Relaxed point defects in Pt2AlLa (P63/mmc)

Each is one defect in a periodic cell, named by the atoms that it adds and removes. Nearby atoms may have rearranged, and its site needn't be the most stable one. Unless it was free, the lattice is the bulk crystal's, which may come from another functional.

One interstitial He atom (Al6HeLa6Pt12), relaxed in r2SCAN with the lattice free:
25
Lattice="-6.5355 -3.7735 -0.0001 6.5353 -3.7731 0.0001 -0.0002 0 10.2106" pbc="T T T"
Pt 2.084 -6.276 0.611
Pt -0.081 -2.503 0.611
Pt 4.27 -2.514 0.611
La -0.041 -5.049 2.524
La 4.269 -4.968 2.524
He -2.267 -3.764 2.524
La 2.044 -1.276 2.524
Pt 2.084 -6.276 4.437
Pt -0.081 -2.503 4.437
Pt 4.27 -2.514 4.437
Al 2.091 -3.764 5.072
Al 6.448 -3.764 5.072
Al -2.266 -3.764 5.203
Pt -0.096 -5.017 5.744
Pt 4.269 -5.032 5.744
Pt 2.099 -1.244 5.744
La 2.067 -6.266 7.629
La -0.063 -2.493 7.629
La 4.27 -2.535 7.629
Pt -0.096 -5.017 9.514
Pt 4.269 -5.032 9.515
Pt 2.099 -1.244 9.514
Al -2.266 -3.764 10.055
Al 2.091 -3.764 10.186
Al 6.448 -3.764 10.186
